Relaxed structures: GaAs/In0.375Al0.625P on In0.375Al0.625P(110)

Each layer is strained to the substrate's lattice, and an alloy is one quasirandom cell.

Bulk GaAs, strained in its (110) plane (GaAs), relaxed in r2SCAN+rVV10:
{"group": "Imm2", "cell": {"a": 3.975, "b": 4.007, "c": 5.622}, "sites": [["As", "2a", 0, 0, 0.2494], ["Ga", "2b", 0, 0.5, 0.0006]]}

Bulk In0.375Al0.625P, strained in its (110) plane (In0.375Al0.625P), relaxed in r2SCAN+rVV10:
{"group": "Pm", "cell": {"a": 7.951, "b": 7.932, "c": 11.244, "beta": 90.0}, "sites": [["Al", "1a", 0.504, 0, 0.9954], ["Al", "1a", 0.5042, 0, 0.5045], ["Al", "1a", 0.9963, 0, 0.996], ["Al", "1b", 0.5038, 0.5, 0.9948], ["Al", "2c", 0.2544, 0.2461, 0.7549], ["Al", "2c", 0.7458, 0.2461, 0.245], ["Al", "2c", 0.7465, 0.246, 0.7542], ["In", "1a", 0.9944, 0, 0.5046], ["In", "1b", 0.5051, 0.5, 0.5047], ["In", "1b", 0.994, 0.5, 0.5046], ["In", "1b", 0.9963, 0.5, 0.9952], ["In", "2c", 0.2543, 0.2454, 0.2448], ["P", "1a", 0.2503, 0, 0.8793], ["P", "1a", 0.2629, 0, 0.3855], ["P", "1a", 0.7354, 0, 0.3693], ["P", "1a", 0.7501, 0, 0.8751], ["P", "1b", 0.2494, 0.5, 0.3752], ["P", "1b", 0.2637, 0.5, 0.8696], ["P", "1b", 0.736, 0.5, 0.8652], ["P", "1b", 0.7494, 0.5, 0.3591], ["P", "2c", 0.5019, 0.2362, 0.6333], ["P", "2c", 0.5127, 0.2499, 0.1127], ["P", "2c", 0.9877, 0.2362, 0.1226], ["P", "2c", 0.9991, 0.25, 0.6434]]}

A superlattice of the two layers (20 Al, 32 As, 32 Ga, 12 In and 32 P atoms), relaxed in r2SCAN:
128
Lattice="7.9507 0 0 0 11.244 0 0 0 31.8922" pbc="T T T"
As 5.963 4.234 0.909
Ga 3.994 5.7 0.948
As 1.993 9.867 0.942
Ga 3.991 0.029 0.958
Ga 7.933 0.027 0.95
Ga 7.93 5.704 0.986
As 5.957 9.84 0.987
As 1.986 4.323 1.071
As 0.001 1.445 2.952
As 3.975 1.452 2.955
Ga 1.986 2.867 3.017
Ga 5.965 2.868 2.952
As 3.983 7.069 2.974
As 7.943 7.07 3.006
Ga 1.988 8.48 2.965
Ga 5.963 8.482 3.009
Ga 0.002 0.05 4.965
Ga 3.974 0.053 4.97
As 5.964 4.247 4.978
As 1.987 4.251 5.018
Ga -0.001 5.662 4.998
Ga 3.976 5.662 4.974
As 1.989 9.878 4.975
As 5.962 9.89 4.997
As 0.001 1.44 6.978
As 3.974 1.438 6.99
Ga 1.989 2.849 7.009
Ga 5.962 2.85 6.992
As 3.977 7.067 6.975
As 7.949 7.07 6.991
Ga 1.989 8.48 6.989
Ga 5.961 8.482 6.996
Ga 3.976 0.043 9
Ga 7.95 0.043 8.982
As 1.988 4.259 8.998
As 5.962 4.252 9.003
Ga 3.977 5.668 8.979
Ga 7.949 5.666 8.987
As 1.987 9.874 9.004
As 5.963 9.875 9.004
As 0.001 1.451 10.976
As 3.974 1.451 11.004
Ga 1.988 2.86 10.996
Ga 5.963 2.861 11.024
As 3.977 7.065 10.979
As 7.949 7.059 10.988
Ga 1.987 8.474 11.016
Ga 5.964 8.475 11.009
Ga 0.001 0.05 12.97
Ga 3.974 0.056 13.01
As 1.993 4.25 13.002
Ga 0 5.663 12.987
Ga 3.976 5.661 12.972
As 1.99 9.888 13.023
As 5.961 9.897 13.003
As 5.958 4.245 13.056
As 3.981 7.092 14.934
As 7.946 7.127 14.933
As 0.002 1.456 14.951
Ga 2.007 2.828 14.99
Ga 5.947 8.506 15.012
As 3.975 1.377 15.068
Ga 5.946 2.826 15.073
Ga 2.005 8.506 15.052
P 1.988 4.117 16.931
In 7.926 5.604 17.036
P 5.861 9.727 17.035
P 5.962 4.022 17.114
In 3.998 5.606 17.073
P 2.09 9.752 17.077
Al 3.991 11.159 17.068
In 7.936 11.173 17.068
In 2.024 2.704 19.008
P 7.948 7.192 19.002
Al 5.936 8.44 19.034
P 4.078 1.222 19.052
Al 5.93 2.705 19.088
P 3.985 7.082 19.141
Al 2.021 8.445 19.069
P 7.854 1.343 19.166
P 5.844 4.118 21.021
P 2.091 4.292 20.962
Al 4.006 5.636 21.014
In 7.906 5.634 20.996
P 1.989 9.842 21.018
P 5.965 9.787 21
Al 4.007 11.14 21.021
Al 7.921 11.151 21.025
P 7.853 1.336 22.894
In 2.022 2.715 22.925
P 3.987 7.074 22.893
P 4.076 1.227 22.989
Al 5.93 2.713 22.961
P 7.944 7.185 22.991
Al 2.02 8.441 22.962
Al 5.936 8.432 22.955
P 5.959 3.996 24.966
P 1.984 4.169 24.962
In 4.013 5.631 24.99
In 7.905 5.63 24.982
P 2.096 9.735 24.966
P 5.852 9.685 24.966
Al 4.005 11.141 24.966
In 7.922 11.148 24.99
P 4.078 1.216 26.948
In 2.024 2.705 26.99
Al 5.93 2.706 26.965
P 7.944 7.194 26.969
Al 2.021 8.447 26.974
Al 5.935 8.439 26.98
P 7.852 1.331 27.092
P 3.989 7.081 27.084
P 5.851 4.123 28.887
P 2.088 4.298 28.933
P 1.988 9.836 28.92
P 5.965 9.78 28.939
Al 4.008 11.142 28.93
Al 4.007 5.636 28.965
In 7.906 5.634 28.958
Al 7.919 11.151 28.971
Al 5.945 2.741 30.825
Al 2.005 8.417 30.847
P 4.073 1.294 30.855
P 7.852 1.325 30.868
In 2.001 2.742 30.903
P 3.984 7.05 30.884
Al 5.95 8.411 30.884
P 7.948 7.132 30.998
